Relaxed structures: P-6m2 WN(0001) on Cmcm HfGe2(021)

9 cells of WN(0001) on 2 of HfGe2(021), with [41-50] along [100]; the film is strained by +1.7% and −1.6% in the plane and +0.1% along its normal. The learned potential PET-MAD placed the film on the substrate, for up to three pairs of terminations. DFT then relaxed up to 6 Å on each side of the interface, with the rest of the substrate held and the rest of the film rigid, and the same atoms of each slab alone.

The interface (32 Ge, 16 Hf, 36 N and 36 W atoms), relaxed in r2SCAN+rVV10:
120
Lattice="-7.5595 0 0 1.8899 -8.3498 0 0 0 38.4" pbc="T T F"
Ge -3.776 -3.296 7.224
Ge 0.004 -3.296 7.224
Ge -3.775 -7.138 7.482
Ge 0.004 -7.138 7.482
Hf -5.669 -1.519 8.411
Hf -1.889 -1.519 8.411
Hf -5.671 -5.056 8.585
Hf -1.891 -5.056 8.585
Ge -5.667 -7.853 9.105
Ge -1.887 -7.853 9.105
Ge -3.781 -3.075 9.708
Ge -0.001 -3.075 9.708
Ge -3.781 -5.495 10.522
Ge -0.001 -5.495 10.522
Ge -5.669 -0.407 10.972
Ge -1.89 -0.407 10.972
Hf -5.671 -3.175 11.705
Hf -1.891 -3.175 11.705
Hf -5.671 -6.854 11.955
Hf -1.891 -6.854 11.955
Ge -3.78 -1.258 12.636
Ge 0 -1.258 12.636
Ge -3.78 -4.638 13.033
Ge 0 -4.638 13.033
Ge -3.78 -7.056 13.911
Ge 0 -7.056 13.911
Ge -5.67 -2.085 14.309
Ge -1.89 -2.085 14.309
Hf -1.893 -4.875 15.031
Hf -5.676 -4.857 15.052
Hf -3.8 -0.153 15.256
Hf -0.023 -0.156 15.252
Ge -3.774 -2.951 15.967
Ge -0.015 -2.958 15.993
Ge -3.789 -6.331 16.422
Ge -0.009 -6.335 16.432
Ge -5.721 -0.484 17.151
Ge -1.922 -0.516 17.16
Ge -1.899 -3.782 17.672
Ge -5.686 -3.741 17.674
Hf -1.915 -6.541 18.433
Hf -5.664 -6.433 18.467
Hf -3.845 -1.831 18.65
Hf -0.065 -1.864 18.719
Ge 0.016 -4.63 19.324
Ge -3.735 -4.547 19.398
Ge -3.815 -8.3 19.528
Ge 0 -8.191 19.49
W -1.981 -8.322 21.363
W 0.065 -6.427 21.368
W -3.337 -2.837 21.411
W -5.978 -1.797 21.395
W -4.847 -7.359 21.549
W -2.628 -5.548 21.501
W -5.389 -4.678 21.465
W -0.533 -3.623 21.519
W -1.196 -1.011 21.527
N -1.52 -6.781 22.907
N -4.292 -5.824 22.935
N 0.535 -4.914 22.945
N -4.911 -3.046 22.914
N -2.847 -1.21 22.917
N -5.519 -0.286 22.913
N 1.145 -7.682 22.972
N -2.19 -3.985 22.955
N -0.047 -2.113 22.981
W -2.037 -8.318 24.299
W -4.754 -7.43 24.343
W 0.041 -6.46 24.323
W -2.639 -5.558 24.334
W -5.417 -4.595 24.321
W -3.317 -2.757 24.32
W -5.993 -1.826 24.318
W -1.204 -0.903 24.343
W -0.559 -3.691 24.352
N 1.187 -7.709 25.78
N -1.544 -6.787 25.775
N -4.277 -5.859 25.755
N 0.564 -4.925 25.767
N -2.178 -4.002 25.771
N -4.902 -3.073 25.778
N -0.067 -2.14 25.779
N -2.797 -1.217 25.771
N -5.523 -0.289 25.785
W -4.74 -7.422 27.204
W 0.09 -6.494 27.204
W -2.64 -5.567 27.204
W -5.37 -4.639 27.204
W -0.54 -3.711 27.204
W -3.27 -2.783 27.204
W -6 -1.856 27.204
W -1.17 -0.928 27.204
W -3.9 0 27.204
N 1.204 -7.713 28.572
N -1.525 -6.785 28.572
N -4.255 -5.857 28.572
N 0.575 -4.93 28.572
N -2.155 -4.002 28.572
N -4.885 -3.074 28.572
N -0.055 -2.146 28.572
N -2.785 -1.219 28.572
N -5.515 -0.291 28.572
W -2.022 -8.305 30.112
W -4.752 -7.378 30.112
W 0.078 -6.45 30.112
W -2.652 -5.522 30.112
W -5.382 -4.594 30.112
W -0.552 -3.667 30.112
W -3.282 -2.739 30.112
W -6.012 -1.811 30.112
W -1.182 -0.883 30.112
N 1.188 -7.66 31.238
N -1.541 -6.732 31.238
N -4.271 -5.805 31.238
N 0.559 -4.877 31.238
N -2.171 -3.949 31.238
N -4.901 -3.021 31.238
N -0.071 -2.094 31.238
N -2.801 -1.166 31.238
N -5.531 -0.238 31.238

The strained slab of P-6m2 WN(0001) alone (36 N and 36 W atoms), relaxed in r2SCAN+rVV10:
72
Lattice="-7.5595 0 0 1.8899 -8.3498 0 0 0 23.04" pbc="T T F"
W -4.855 -7.476 6.658
W -0.025 -6.548 6.658
W -2.755 -5.62 6.658
W -5.485 -4.692 6.658
W -0.655 -3.765 6.658
W -3.385 -2.837 6.658
W -6.115 -1.909 6.658
W -1.285 -0.981 6.658
W -4.015 -0.054 6.658
N 1.062 -7.728 8.076
N -1.668 -6.8 8.076
N -4.397 -5.872 8.076
N 0.432 -4.944 8.076
N -2.297 -4.016 8.076
N -5.027 -3.089 8.076
N -0.198 -2.161 8.076
N -2.927 -1.233 8.076
N -5.657 -0.305 8.076
W -4.862 -7.447 9.464
W -0.032 -6.519 9.464
W -2.762 -5.591 9.464
W -5.492 -4.664 9.464
W -0.662 -3.736 9.464
W -3.392 -2.808 9.464
W -6.122 -1.88 9.464
W -1.292 -0.953 9.464
W -4.022 -0.025 9.464
N 1.1 -7.76 10.923
N -1.63 -6.833 10.923
N -4.36 -5.905 10.923
N 0.47 -4.977 10.923
N -2.26 -4.049 10.923
N -4.99 -3.122 10.923
N -0.16 -2.194 10.923
N -2.89 -1.266 10.923
N -5.62 -0.338 10.923
W -4.835 -7.477 12.343
W -0.006 -6.549 12.343
W -2.736 -5.621 12.343
W -5.465 -4.694 12.343
W -0.636 -3.766 12.343
W -3.365 -2.838 12.343
W -6.095 -1.91 12.343
W -1.266 -0.983 12.343
W -3.995 -0.055 12.343
N 1.109 -7.768 13.711
N -1.621 -6.84 13.711
N -4.351 -5.912 13.711
N 0.479 -4.985 13.711
N -2.251 -4.057 13.711
N -4.981 -3.129 13.711
N -0.151 -2.201 13.711
N -2.881 -1.274 13.711
N -5.611 -0.346 13.711
W -4.848 -7.432 15.25
W -0.018 -6.505 15.25
W -2.748 -5.577 15.25
W -5.478 -4.649 15.25
W -0.648 -3.721 15.25
W -3.378 -2.794 15.25
W -6.108 -1.866 15.25
W -1.278 -0.938 15.25
W -4.008 -0.01 15.25
N 1.093 -7.715 16.376
N -1.637 -6.787 16.376
N -4.367 -5.859 16.376
N 0.463 -4.932 16.376
N -2.267 -4.004 16.376
N -4.997 -3.076 16.376
N -0.167 -2.148 16.376
N -2.897 -1.221 16.376
N -5.627 -0.293 16.376
